Relaxed structures: Pt3Os on amorphous SiO2

The learned potential PET-MAD made the oxide and the electrode by melting and quenching. DFT then relaxed the atoms toward forces of 0.1 eV/Å.

A periodic stack of oxide and electrode (O68Os21Pt61Si34), relaxed in r2SCAN:
184
Lattice="10.5 0 0 0 10.5 0 0 0 26.3934" pbc="T T T"
O 3.767 2.073 0.057
Si 1.924 7.228 0.127
O 1.519 5.655 0.183
O 7.966 3.366 0.323
O 6.077 7.901 0.26
Si 4.619 8.601 0.516
O 8.452 9.1 0.508
Si 2.448 2.522 0.854
O 6.225 1.492 1.085
Si 7.4 8.081 1.186
O 1.43 8.114 1.377
Si 7.582 2.29 1.519
O 8.207 6.694 1.528
O 1.82 1.278 1.659
O 8.801 1.224 1.754
O 2.88 3.663 1.91
O 4.315 8.693 2.095
O 6.856 8.567 2.624
O 10.186 9.447 2.695
O 7.222 3.032 2.926
Si 1.169 8.738 2.865
Si 9.42 0.369 3.028
Si 8.382 6.346 3.092
Si 1.651 1.053 3.266
Si 5.383 8.879 3.291
O 2.067 9.984 3.449
Si 3.193 3.554 3.495
O 9.334 5.07 3.583
O 0.104 1.271 3.688
O 4.766 3.366 3.712
O 6.937 6.161 3.827
O 1.588 7.478 3.821
O 5.566 10.383 3.804
O 8.226 0.174 4.055
O 2.503 2.18 4.054
O 2.61 4.924 4.109
O 9.258 7.362 4.082
Si 6.252 3.053 4.249
O 4.863 7.942 4.471
Si 6.806 0.221 4.832
Si 2.06 6.273 4.809
Si 9.686 6.002 4.935
O 6.463 1.756 5.171
O 6.542 4.17 5.368
Si 6.923 5.71 5.401
O 0.649 5.862 5.559
O 3.166 6.699 5.893
O 8.46 5.809 6
Si 4.558 7.579 6.036
O 6.842 9.641 5.986
O 5.854 6.519 6.322
Pt 0.179 0.808 7.629
Pt 1.673 9.004 7.638
Pt 4.339 9.203 7.625
Pt 2.952 1.006 7.898
Pt 9.555 8.892 7.863
Pt 7.019 9.487 7.99
Pt 1.683 3.318 8.15
Pt 4.424 3.83 8.114
Pt 9.667 4.197 8.363
Pt 0.459 6.61 8.357
Pt 7.155 6.722 8.438
Pt 5.602 1.415 8.455
Pt 8.227 1.503 8.687
Pt 7.042 3.963 8.685
Pt 2.595 5.423 9.378
Os 0.018 2.203 9.714
Pt 2.912 8.063 9.759
Os 1.45 0.074 9.878
Pt 5.532 8.25 9.929
Os 3.65 2.455 10.019
Pt 5.262 5.56 10.026
Os 8.244 8.427 10.123
Os 4.005 0.005 10.201
Os 0.245 8.394 10.163
Pt 8.781 5.904 10.273
Pt 6.734 0.12 10.504
Pt 9.525 0.14 10.979
Pt 8.495 3.154 11.016
Pt 0.395 4.449 10.953
Pt 5.822 3.376 11.327
Os 1.604 6.728 11.54
Pt 1.659 2.127 11.682
Pt 3.233 4.404 11.845
Pt 6.824 6.824 11.868
Os 4.09 7.056 11.881
Os 4.247 1.455 12.312
Os 5.124 9.436 12.318
Pt 2.488 9.964 12.264
Pt 7.837 9.235 12.565
Pt 6.95 1.462 12.736
Pt 9.829 6.114 12.791
Pt 0.043 8.578 12.778
Os 7.663 4.656 12.981
Pt 0.349 0.566 13.405
Pt 9.342 2.678 13.457
Pt 1.168 4.197 13.538
Pt 5.164 4.923 13.53
Pt 2.426 7.686 13.848
Pt 5.183 7.517 14.228
Pt 2.515 1.975 14.354
Pt 7.871 7.01 14.498
Pt 5.184 2.257 14.592
Pt 3.853 10.09 14.617
Pt 6.434 9.944 14.713
Pt 9.092 9.737 14.916
Pt 3.107 5.466 15.033
Os 9.47 4.775 15.104
Pt 0.129 7.131 15.18
Os 7.728 1.643 15.276
Os 6.942 4.107 15.301
Pt 1.402 9.637 15.553
Pt 10.304 1.755 15.732
Os 1.359 3.851 16.073
Pt 3.877 3.311 16.604
Pt 3.697 7.844 16.677
Pt 6.436 7.997 16.732
Pt 5.27 5.603 16.844
Os 2.116 1.452 16.93
Os 7.875 5.816 16.942
Os 8.602 3.353 17.072
Os 7.63 10.385 17.063
Pt 9 8.104 17.182
Pt 4.976 10.215 17.18
Pt 6.193 2.183 17.285
Os 10.404 5.439 17.414
Pt 2.533 5.536 17.595
Pt 1.088 7.807 17.606
Pt 10.431 10.372 17.802
Os 2.582 9.861 17.917
Pt 0.379 2.833 18.32
Pt 8.464 1.561 18.781
Pt 8.844 4.587 19.259
O 2.997 9.664 20.09
O 2.964 1.975 20.348
O 4.344 4.432 20.296
O 4.628 7.199 20.429
O 7.546 0.176 20.47
O 9.604 8.884 20.724
O 5.488 2.105 20.805
Si 4.185 8.711 20.854
O 5.282 9.898 20.922
Si 2.577 0.551 20.997
Si 4.11 2.967 20.983
O 0.993 0.387 21.198
Si 6.181 0.721 21.22
Si 4.592 5.753 21.244
Si 8.271 9.554 21.414
Si 0.035 9.743 21.795
O 7.169 8.576 22.086
O 5.93 5.379 22.156
O 3.336 5.776 22.29
O 3.572 8.471 22.335
O 3.375 0.488 22.424
O 3.64 3.234 22.525
O 9.204 10.39 22.503
O 6.745 0.951 22.721
O 0.806 8.81 22.841
Si 3.316 4.579 23.402
Si 3.727 9.701 23.384
Si 6.542 8.505 23.609
Si 5.977 5.534 23.818
O 5.294 9.571 23.847
O 5.832 7.127 23.949
O 8.081 2.824 24.09
Si 7.146 1.51 24.186
O 1.908 4.565 24.183
O 4.616 4.822 24.374
Si 1.068 9.037 24.424
O 7.897 8.625 24.47
O 2.556 9.728 24.513
O 7.284 5.106 24.684
O 5.727 1.72 24.927
O 10.313 9.813 25.099
O 7.995 0.556 25.17
Si 8.337 3.963 25.234
O 9.881 4.52 25.228
O 1.151 7.624 25.151
Si 8.724 9.656 25.407
Si 0.994 4.496 25.543
O 1.325 3.078 26.235
Si 5.114 1.207 26.34
O 3.498 7.61 26.28
O 4.697 10.134 26.376

A periodic stack of oxide and electrode (O68Os21Pt61Si34), relaxed in r2SCAN:
184
Lattice="10.5 0 0 0 10.5 0 0 0 27.3966" pbc="T T T"
O 3.62 0.76 0.165
O 2.636 4.331 0.656
O 5.231 9.275 0.934
O 10.003 8.292 1.09
Si 6.627 8.486 1.064
Si 0.486 7.02 1.274
O 7.779 9.574 1.36
Si 4.21 10.434 1.394
O 10.149 5.645 1.505
O 1.634 2.078 1.925
O 9.998 0.334 1.958
Si 9.245 9.405 2.011
O 2.943 9.633 2.017
Si 2.383 3.538 2.066
O 4.953 1.038 2.325
O 6.488 7.361 2.258
O 9.827 3.049 2.405
O 1.403 7.488 2.543
Si 0.189 1.66 2.59
Si 10.314 4.575 2.717
O 3.761 3.294 2.865
O 3.924 7.308 2.947
O 1.416 4.453 3
Si 2.68 8.362 2.983
Si 5.411 7.697 3.417
Si 4.505 2.017 3.525
O 8.986 8.845 3.522
O 5.529 9.333 3.714
O 9.572 5.321 3.908
O 0.434 1.218 4.147
O 5.733 2.647 4.392
O 3.562 1.138 4.5
O 2.546 9.039 4.453
O 8.458 2.649 4.639
O 7.201 4.923 4.992
O 5.672 7.379 5.02
Si 7.005 3.288 5.1
Si 8.804 8.723 5.126
Si 8.726 5.527 5.251
Si 5.762 9.017 5.324
Si 3.131 10.302 5.309
O 8.803 7.139 5.549
Si 0.313 0.595 5.641
O 7.338 9.369 5.658
O 9.95 9.707 5.726
O 4.509 9.755 6.064
O 1.828 0.278 6.183
Si 9 2.888 6.207
O 9.449 4.475 6.316
O 10.093 1.759 6.554
O 7.384 2.881 6.695
Pt 7.377 9.326 8.014
Pt 2.767 4.924 8.191
Pt 2.843 2.204 8.393
Pt 6.699 4.528 8.789
Pt 8.238 6.831 8.892
Pt 9.946 9.091 8.947
Pt 5.432 1.004 8.978
Pt 2.882 7.518 9.031
Pt 3.073 10.194 9.105
Pt 0.509 6.315 9.257
Pt 8.231 1.025 9.396
Os 0.863 3.612 9.582
Os 9.099 4.536 9.591
Os 4.818 5.988 9.604
Pt 5.252 8.69 9.575
Os 4.489 3.466 9.665
Pt 0.885 1.048 9.781
Os 7.834 9.08 10.442
Os 2.623 5.143 10.685
Pt 1.384 8.937 10.74
Os 6.69 2.686 10.773
Os 6.195 0.202 11.239
Pt 9.504 2.496 11.23
Pt 6.672 6.953 11.182
Pt 9.584 7.363 11.367
Os 9.718 10.365 11.355
Os 0.157 4.948 11.647
Os 4.092 7.359 11.617
Pt 3.705 9.99 11.679
Pt 4.32 2.128 11.885
Pt 7.946 4.747 11.91
Pt 4.904 4.761 11.982
Pt 1.856 2.983 12.082
Pt 1.642 6.917 12.497
Os 7.989 1.078 12.881
Pt 8.42 8.927 13.202
Pt 5.824 8.586 13.252
Pt 0.648 9.245 13.329
Pt 0.055 1.243 13.514
Pt 6.521 3.215 13.639
Pt 5.546 0.67 13.718
Pt 2.776 0.974 13.819
Pt 9.626 3.709 13.802
Pt 9.5 6.383 13.848
Pt 6.588 6.027 13.852
Pt 3.232 8.739 14.039
Os 1.445 4.816 14.121
Pt 3.779 6.117 14.074
Pt 3.614 3.447 14.269
Os 1.21 7.218 15.215
Pt 8.475 1.798 15.31
Pt 7.129 9.843 15.479
Pt 1.112 2.518 15.632
Pt 9.746 9.166 15.55
Pt 7.863 4.498 15.748
Pt 7.959 7.179 15.914
Pt 5.31 7.673 15.861
Pt 1.655 10.216 15.9
Pt 5.839 2.182 16.044
Pt 4.35 10.322 16.025
Pt 5.215 4.968 16.054
Os 10.461 5.098 16.111
Os 2.599 5.483 16.438
Os 2.987 8.114 16.777
Pt 3.483 2.865 16.948
Os 9.968 0.609 17.272
Os 10.278 7.293 17.391
Os 7.59 0.905 17.577
Pt 9.234 3.053 17.651
Os 8.547 9.038 17.821
Pt 6.498 6.603 18.096
Pt 6.008 9.346 18.07
Pt 1.673 1.384 18.158
Pt 6.583 3.865 18.167
Pt 1.279 4.054 18.178
Pt 8.825 5.532 18.314
Pt 5.239 1.474 18.505
Pt 0.908 9.277 18.482
Pt 4.053 4.901 18.56
Pt 3.442 9.976 18.618
Pt 1.828 6.583 18.689
Pt 4.264 7.505 18.988
O 0.22 3.611 20.286
O 2.495 2.572 21.139
O 4.963 1.327 21.207
O 6.106 6.118 21.222
O 0.325 1.032 21.43
Si 0.905 2.535 21.37
Si 10.2 4.594 21.538
O 8.588 4.68 21.516
O 0.096 8.752 21.46
Si 3.964 2.549 21.763
O 4.691 3.966 21.763
O 0.288 6.089 21.809
Si 7.553 5.844 21.983
O 8.431 7.196 22.06
Si 10.032 7.453 22.27
Si 0.222 10.166 22.289
Si 5.306 5.297 22.429
O 0.398 3.534 22.592
Si 4.928 0.64 22.717
O 4.175 9.714 22.825
O 3.907 1.847 23.249
O 1.551 10.056 23.21
O 9.344 10.161 23.181
O 6.729 5.186 23.276
O 4.143 5.953 23.307
O 6.304 0.698 23.557
O 10.184 7.831 23.873
Si 2.915 9.5 23.86
O 2.796 7.943 24.269
Si 9.222 9.057 24.397
O 10.454 1.966 24.642
O 7.785 8.347 24.623
Si 3.848 6.776 24.674
O 5.247 7.478 25.111
Si 6.407 0.864 25.187
O 3.273 10.334 25.184
O 7.878 1.444 25.58
Si 6.513 8.332 25.627
Si 9.481 1.137 25.708
O 5.128 1.734 25.693
O 9.638 9.995 25.677
O 2.406 2.219 25.829
O 3.214 5.764 25.782
O 6.169 9.9 25.827
Si 0.85 2.655 25.872
Si 3.616 1.169 26.021
O 0.947 4.274 26.07
Si 2.052 5.246 26.815
O 10.316 1.873 26.95
O 6.927 7.726 27.069
O 1.401 6.637 27.378

A periodic stack of oxide and electrode (O68Os21Pt61Si34), relaxed in r2SCAN:
184
Lattice="10.5 0 0 0 10.5 0 0 0 27.5855" pbc="T T T"
Si 2.474 5.613 0.09
O 0.198 2.355 0.228
Si 1.155 9.835 0.329
O 0.917 5.779 0.562
Si 10.371 7.027 0.565
O 0.678 8.389 0.815
O 3.346 4.803 1.216
O 5.758 8.566 1.283
Si 3.443 3.168 1.367
O 1.137 0.334 1.597
Si 0.719 1.902 1.707
O 9.255 6.979 1.727
O 2.045 2.737 2.061
O 4.652 2.504 2.192
O 6.426 0.48 2.323
Si 6.252 9.366 2.603
O 10.052 2.14 2.807
Si 5.747 1.746 3.113
O 7.722 8.759 3.063
Si 8.884 7.613 3.166
O 6.721 2.962 3.592
O 4.997 9.189 3.646
O 10.306 7.987 3.932
O 8.305 6.384 4.024
O 2.765 0.416 4.318
Si 9.958 2.631 4.357
O 10.004 4.267 4.371
O 5.24 1.04 4.502
Si 4.233 10.255 4.64
O 3.28 2.91 4.794
O 4.405 5.361 4.841
O 1.906 6.321 4.898
Si 9.058 5.398 5.045
O 0.736 2.008 5.095
O 8.546 2.216 5.125
Si 7.185 3.201 5.141
Si 0.694 7.384 5.168
Si 2.316 1.678 5.3
Si 4.267 3.889 5.61
O 7.801 4.611 5.674
Si 3.223 5.982 5.827
O 5.737 3.23 5.956
O 10.071 6.374 5.965
O 1.383 8.598 5.971
O 3.999 9.535 6.061
O 2.625 1.362 6.819
O 3.29 4.595 6.762
O 3.439 7.225 6.812
Si 2.799 8.749 6.878
Pt 8.665 0.593 7.653
Pt 7.799 7.315 7.867
Pt 7.287 2.805 8.244
Pt 10.071 3.56 8.319
Os 10.155 6.281 8.341
Pt 6.745 9.545 8.549
Pt 9.87 8.872 8.643
Pt 2.282 1.709 8.763
Pt 2.05 9.503 8.916
Pt 5.169 1.184 9.148
Pt 5.599 4.821 9.113
Os 8.134 5.137 9.187
Pt 10.35 1.06 9.548
Pt 1.616 4.715 9.514
Pt 4.516 8.991 9.68
Os 1.333 7.258 9.827
Os 7.687 0.911 10.057
Pt 3.691 6.416 10.2
Pt 6.451 7.076 10.198
Pt 3.821 3.312 10.336
Os 8.861 3.071 10.453
Os 6.3 2.902 10.809
Pt 9.357 6.8 10.837
Pt 8.029 9.099 11.017
Pt 3.579 0.637 11.174
Pt 1.468 2.301 11.213
Pt 0.347 9.301 11.178
Pt 0.108 4.518 11.704
Pt 7.624 4.967 11.775
Pt 2.853 8.669 11.837
Os 5.441 8.7 12.098
Pt 6.175 0.638 12.21
Pt 9.26 0.693 12.2
Pt 2.789 4.937 12.295
Pt 5.247 6.027 12.432
Pt 0.977 6.973 12.484
Os 7.496 7.448 12.845
Pt 1.448 0.386 13.077
Pt 3.742 2.527 13.112
Os 6.278 3.149 13.148
Pt 8.986 3.105 13.221
Pt 1.263 3.287 13.885
Pt 4.008 10.33 13.933
Pt 4.019 7.65 14.235
Pt 9.036 9.329 14.171
Pt 9.548 6.698 14.342
Pt 7.598 1.176 14.435
Pt 7.463 5.106 14.393
Pt 6.394 9.24 14.534
Pt 4.555 4.743 14.634
Pt 1.154 8.656 14.588
Pt 1.602 5.874 14.85
Pt 10.214 1.242 14.973
Pt 5.219 2.08 15.316
Pt 2.519 1.356 15.543
Pt 9.781 4.154 15.57
Pt 6.057 6.844 15.859
Os 2.688 3.837 16.128
Os 3.286 9.169 16.207
Os 9.493 8.239 16.393
Os 6.352 4.171 16.582
Os 3.514 6.415 16.58
Os 6.691 0.161 16.725
Os 8.374 5.965 16.709
Pt 8.143 2.32 16.86
Pt 0.885 10.206 16.916
Os 1.261 7.585 17.055
Pt 0.541 2.421 17.323
Os 0.927 5.072 17.503
Pt 7.259 8.356 17.798
Pt 8.931 10.378 17.771
Pt 5.245 2.079 17.94
Os 4.816 9.917 17.891
Os 4.612 4.793 18.103
Pt 2.774 1.039 18.335
Pt 9.141 4.185 18.422
Os 2.621 3.536 18.581
Pt 9.741 6.865 18.664
Pt 4.898 7.395 18.658
Pt 6.972 5.665 18.828
Pt 2.557 8.939 18.853
Pt 2.533 6.243 19.086
O 7.467 1.665 20.367
O 9.924 0.016 20.91
O 9.84 2.693 20.855
Si 8.959 1.333 21.07
O 10.443 7.765 21.208
O 0.533 5.089 21.501
O 5.594 0.306 21.656
Si 6.707 1.481 21.84
Si 10.164 9.238 21.92
Si 10.315 3.707 22.019
Si 0.519 6.569 22.194
O 8.194 1.184 22.525
O 1.996 7.058 22.673
O 8.764 9.042 22.675
O 3.652 9.145 22.681
O 6.027 2.547 22.883
O 0.972 9.437 22.903
O 0.821 2.844 22.964
O 9.06 4.164 22.971
Si 4.943 10.068 22.966
Si 2.29 8.531 23.325
O 10.06 6.482 23.511
O 6.201 9.233 23.55
Si 7.778 9.168 23.929
O 4.482 0.754 23.987
Si 9.473 5.135 24.225
Si 5.353 2.1 24.315
Si 0.714 2.91 24.585
O 7.939 7.84 24.782
O 2.504 8.377 24.93
O 8.201 10.405 24.863
O 4.495 3.302 24.957
O 0.229 4.417 24.966
O 10.116 1.913 25.192
O 2.103 2.476 25.244
O 8.277 5.405 25.277
O 6.386 1.674 25.476
Si 3.258 3.297 26.002
Si 8.164 6.863 26.009
Si 7.401 0.589 26.084
O 2.699 4.78 26.298
O 4.795 8.509 26.291
Si 3.198 8.405 26.405
Si 9.982 1.4 26.712
O 9.586 7.088 26.741
O 0.126 10.417 26.809
O 6.941 7.144 27.03
O 6.802 9.887 26.955
O 8.413 1.37 27.058
O 2.614 9.672 27.231
O 2.97 7.093 27.315
Si 6.068 8.501 27.288
O 3.592 2.595 27.425

A periodic stack of oxide and electrode (O68Os21Pt61Si34), relaxed in r2SCAN:
184
Lattice="10.5 0 0 0 10.5 0 0 0 26.8173" pbc="T T T"
Si 6.978 4.625 0.013
O 5.662 5.55 0.09
O 10.069 3.332 0.454
Si 4.196 5.977 0.613
O 8.291 5.321 0.651
O 7.863 9.462 0.811
O 6.76 3.259 0.854
O 2.113 2.913 1.021
O 0.349 5.748 1.134
Si 9.64 4.672 1.255
O 4.208 7.403 1.383
Si 3.097 8.583 1.438
O 3.665 4.879 1.662
O 4.54 2.366 1.826
O 1.661 7.958 1.832
Si 3.275 3.36 2.031
O 9.525 7.769 2.1
Si 8.746 9.179 2.127
Si 6.051 2.787 2.228
Si 0.443 6.987 2.184
O 9.892 10.299 2.329
O 3.486 9.686 2.533
O 9.454 4.357 2.841
O 6.947 1.641 2.95
O 0.814 1.705 3.286
O 5.87 4.006 3.32
O 7.727 9.318 3.379
O 2.784 3.319 3.579
O 0.586 6.275 3.646
O 7.059 6.778 3.582
Si 10.346 0.487 3.71
Si 10.179 5.012 4.149
Si 4.028 9.808 4.054
Si 6.778 8.299 4.176
O 5.265 8.777 4.216
O 4.452 0.838 4.322
Si 1.553 2.643 4.378
O 9.096 1.103 4.487
Si 7.61 1.601 4.457
O 0.527 10.022 4.802
O 0.578 3.865 4.872
Si 6.187 3.856 4.904
O 7.632 3.138 4.989
O 9.035 5.62 5.134
Si 7.594 6.321 5.083
O 2.919 9.485 5.168
O 6.687 0.798 5.516
O 1.925 1.609 5.611
O 6.402 5.309 5.616
Si 5.132 1.3 5.745
O 5.103 2.951 5.683
O 7.383 7.846 5.665
Si 1.74 10.387 5.865
O 4.462 0.603 6.975
Pt 2.676 4.739 7.561
Pt 6.311 5.042 7.861
Pt 1.547 2.329 8.002
Pt 0.086 4.725 8.026
Pt 1.472 7.18 8.12
Pt 1.506 9.999 8.133
Pt 9.614 8.802 8.349
Pt 8.587 6.349 8.508
Pt 9.698 1.098 8.617
Pt 6.291 7.718 8.699
Pt 7.372 10.221 8.659
Pt 3.961 0.742 8.929
Pt 8.374 3.515 8.881
Pt 3.67 8.439 8.938
Pt 4.192 3.36 9.239
Os 4.313 5.993 9.226
Pt 6.326 1.917 9.898
Os 1.866 5.256 9.964
Os 0.22 3.172 10.145
Os 10.44 6.954 10.187
Os 1.71 1.171 10.278
Os 6.271 4.663 10.321
Pt 5.501 9.472 10.598
Pt 8.172 8.5 10.748
Pt 0.415 9.471 10.726
Pt 8.487 0.63 10.877
Os 5.83 6.921 11.211
Pt 8.274 5.905 11.347
Pt 3.005 9.368 11.324
Os 4.016 5.047 11.504
Pt 3.998 1.357 11.562
Pt 8.514 3.247 11.614
Os 0.197 5.105 11.921
Pt 2.105 6.954 11.892
Pt 2.14 3.287 11.965
Os 0.118 1.373 12.158
Pt 6.358 0.579 12.536
Pt 5.899 3.303 12.506
Pt 9.942 7.777 12.636
Pt 6.707 8.502 13.124
Pt 8.941 10.228 13.316
Pt 1.188 9.759 13.362
Pt 4.26 6.681 13.47
Pt 6.797 5.865 13.704
Pt 10.324 3.237 13.861
Pt 4.021 9.508 13.883
Pt 2.355 1.576 13.977
Pt 3.827 3.999 14.02
Pt 7.881 2.164 14.055
Pt 1.659 5.582 14.22
Pt 9.448 5.751 14.251
Pt 5.09 1.699 14.598
Pt 0.414 7.857 15.174
Os 8.12 7.845 15.326
Pt 6.921 10.289 15.295
Os 2.953 7.645 15.462
Os 5.572 7.789 15.5
Pt 8.042 4.209 15.777
Os 2.051 10.078 15.756
Pt 9.666 10.073 15.784
Pt 0.635 1.879 16.107
Os 0.222 4.386 16.19
Pt 5.383 3.934 16.313
Pt 2.749 4.239 16.44
Os 4.564 9.958 16.429
Os 8.34 1.72 16.576
Pt 3.318 1.761 16.672
Os 5.991 1.489 17.127
Pt 6.77 6.174 17.126
Os 4.184 6.344 17.156
Pt 9.399 6.308 17.227
Pt 1.524 6.336 17.296
Pt 8.059 8.524 17.88
Os 5.504 8.4 18.006
Pt 2.85 8.506 18.027
Pt 0.202 8.579 17.966
Pt 1.467 0.377 18.23
Pt 9.881 2.938 18.233
Pt 7.338 3.689 18.187
Os 9.33 0.31 18.256
Pt 4.198 0.174 18.843
Pt 6.848 0.07 19.006
O 4.474 4.933 19.607
O 2.17 3.12 20.466
O 7.053 3.888 20.509
Si 3.278 4.364 20.645
O 9.896 4.125 20.71
Si 5.662 4.784 20.811
O 2.004 5.375 21.017
Si 0.983 4.068 21.189
Si 8.482 3.459 21.3
O 8.754 1.862 21.428
O 6.144 6.216 21.381
O 10.147 10.024 21.431
O 8.189 7.867 21.491
O 4.497 4.077 21.76
Si 9.252 8.856 22.206
Si 9.406 0.712 22.358
Si 6.985 7.188 22.37
O 0.824 3.627 22.735
O 8.106 3.936 22.78
O 6.119 8.389 23.028
O 8.405 10.064 22.99
O 10.117 7.923 23.214
O 10.24 1.324 23.616
O 7.603 6.336 23.599
O 1.858 5.658 23.864
Si 0.79 4.475 24.106
Si 8.211 4.909 24.059
O 9.783 4.998 24.416
O 2.754 8.014 24.415
Si 5.753 9.138 24.415
O 4.372 10.061 24.37
Si 10.342 8.235 24.801
O 0.598 9.665 24.855
Si 10.477 0.628 25.086
Si 2.159 6.672 25.066
O 6.852 9.985 25.192
O 7.337 4.319 25.274
Si 3.679 8.939 25.35
O 1.367 3.738 25.399
O 5.098 8.091 25.505
O 8.909 8.375 25.526
O 0.695 7.139 25.608
O 9.073 0.518 25.869
O 0.975 1.371 26.082
Si 8.157 9.71 26.067
O 3.112 6.08 26.216
Si 1.01 2.853 26.697
O 3.019 9.283 26.779

A periodic stack of oxide and electrode (O68Os21Pt61Si34), relaxed in r2SCAN:
184
Lattice="10.5 0 0 0 10.5 0 0 0 27.3685" pbc="T T T"
Si 1.793 6.128 0.232
O 2.473 1.851 0.434
Si 1.513 3.18 0.597
O 8.62 9.655 0.641
O 5.824 8.107 0.841
O 1.976 4.68 0.957
O 1.99 9.794 0.965
O 1.342 7.248 1.321
Si 6.691 5.146 1.422
O 7.92 6.266 1.603
O 0.395 2.872 1.745
O 5.202 5.755 1.652
Si 5.059 7.346 2.046
Si 2.08 8.536 1.993
O 7.243 0.572 2.229
Si 8.533 10.045 2.183
O 3.593 8.003 2.256
O 9.982 0.175 2.574
O 7.255 4.32 2.75
O 9.909 5 3.018
Si 8.388 5.523 3.008
Si 0.166 3.586 3.185
O 8.233 8.832 3.223
O 5.862 7.483 3.421
O 1.37 9.066 3.373
Si 6.489 0.805 3.623
Si 0.613 10.476 3.734
O 1.796 1.123 3.879
O 5.193 1.757 3.856
O 1.617 3.739 3.926
Si 7.25 7.893 4.144
O 9.78 2.659 4.172
O 8.119 6.489 4.27
O 6.036 9.898 4.288
O 7.629 1.399 4.607
Si 1.994 2.451 4.85
O 10.26 0.195 5.13
Si 4.765 1.767 5.455
Si 10.014 1.776 5.535
O 3.435 2.649 5.525
O 6.923 8.281 5.71
Si 5.908 9.659 5.978
O 4.588 0.262 6.059
O 0.942 2.32 6.089
Si 7.379 1.583 6.197
O 6.007 2.473 6.31
O 8.853 2.075 6.649
O 7.045 0.11 6.776
Pt 3.927 5.575 7.368
Pt 5.255 7.919 7.619
Pt 9.148 5.615 7.735
Pt 6.481 5.534 7.763
Pt 2.481 7.769 7.778
Pt 10.422 7.811 8.224
Pt 7.836 7.776 8.434
Pt 1.307 9.965 8.662
Pt 7.899 3.754 9.138
Pt 9.177 9.946 9.052
Pt 2.861 1.626 9.179
Pt 5.171 3.376 9.202
Pt 2.697 4.259 9.245
Pt 6.51 9.885 9.226
Pt 3.842 9.56 9.392
Pt 0.046 4.177 9.466
Pt 0.134 1.59 9.558
Os 3.954 6.728 9.685
Os 1.414 6.521 9.763
Os 6.083 5.529 10.289
Os 8.631 6.136 10.342
Pt 7.932 1.433 10.355
Pt 5.113 1.175 10.79
Pt 5.703 8.124 10.956
Pt 2.112 0.204 11.293
Os 2.532 8.131 11.323
Pt 2.41 2.924 11.523
Pt 10.339 7.887 11.474
Pt 9.894 0.004 11.676
Pt 10.145 2.768 11.839
Os 5.061 3.735 11.828
Pt 7.738 3.953 11.792
Pt 2.885 5.512 11.829
Pt 0.052 5.358 11.932
Pt 7.206 9.994 12.149
Os 7.801 7.417 12.166
Pt 4.316 9.733 12.687
Pt 5.508 6.222 12.835
Pt 6.54 1.85 13.06
Pt 3.924 1.763 13.382
Pt 1.224 9.292 13.375
Pt 1.273 1.557 13.627
Pt 3.168 7.443 13.827
Os 9.06 8.968 13.781
Pt 9.009 1.28 13.877
Pt 1.348 4.215 13.975
Pt 9.197 4.094 14.1
Pt 3.95 4.315 14.171
Pt 0.351 6.838 14.225
Pt 6.233 8.492 14.245
Pt 6.563 4.201 14.28
Pt 8.161 6.535 14.588
Pt 2.856 0.009 15.21
Pt 5.552 0.44 15.189
Os 4.901 6.376 15.592
Pt 0.178 10.347 15.643
Os 2.304 5.868 15.746
Os 8.009 10.232 15.844
Pt 0.064 2.63 15.929
Pt 2.78 2.63 15.925
Os 7.957 2.484 15.972
Os 1.817 8.251 16.126
Os 9.457 8.098 16.322
Os 4.431 8.758 16.263
Pt 5.405 2.869 16.35
Pt 10.09 5.428 16.444
Os 6.864 7.756 16.706
Pt 7.135 5.071 16.785
Pt 3.815 4.649 17.418
Os 6.758 1.028 17.706
Os 9.342 1.066 17.733
Pt 4.134 1.024 17.762
Pt 1.471 1.154 17.835
Os 9.061 3.526 17.987
Pt 1.27 3.889 17.956
Pt 1.935 6.638 18.16
Pt 4.807 6.959 18.187
Pt 0.291 9.183 18.25
Os 8.186 9.388 18.218
Os 5.571 9.462 18.33
Pt 8.529 6.776 18.441
Pt 2.956 9.213 18.377
O 8.634 4.617 19.606
Si 1.501 4.168 20.172
O 2.185 5.73 20.378
O 2.437 2.924 20.697
O 0.179 4.087 21.16
Si 9.173 4.709 21.159
O 3.316 0.448 21.644
O 9.357 6.278 21.571
O 3.267 8.08 21.669
Si 2.686 6.52 21.756
O 10.364 8.677 21.826
Si 2.422 1.826 21.892
O 0.91 1.106 21.96
O 8.114 3.996 22.172
O 3.745 5.434 22.328
Si 10.329 7.178 22.518
Si 3.146 9.535 22.477
Si 0.334 10.131 22.492
O 1.337 6.594 22.617
O 3.05 2.822 23.105
O 5.559 3.656 23.075
O 1.684 9.583 23.226
O 9.427 10.487 23.174
Si 4.023 4.16 23.325
Si 7.148 3.42 23.364
O 7.509 1.83 23.562
O 4.15 9.699 23.731
O 9.835 6.978 24.05
Si 8.765 1.027 24.198
O 9.946 2.08 24.593
O 7.442 4.148 24.765
O 3.805 4.927 24.778
O 3.164 7.686 24.913
Si 3.585 9.265 25.196
O 8.432 0.192 25.548
Si 3.904 6.361 25.561
Si 9.954 6.818 25.665
O 5.455 6.762 25.824
O 2.504 10.306 25.849
O 7.318 8.458 26.058
Si 10.207 2.294 26.172
O 8.843 5.753 26.185
O 9.85 8.364 26.162
O 4.824 9.306 26.214
Si 8.019 4.359 26.253
O 0.831 6.233 26.299
Si 8.596 9.344 26.449
O 0.885 3.348 26.469
Si 5.864 8.136 26.602
O 8.859 3.031 26.722
O 0.284 0.886 26.833
O 3.289 6.348 27.05
Si 1.837 0.441 27.205
O 6.815 4.459 27.341
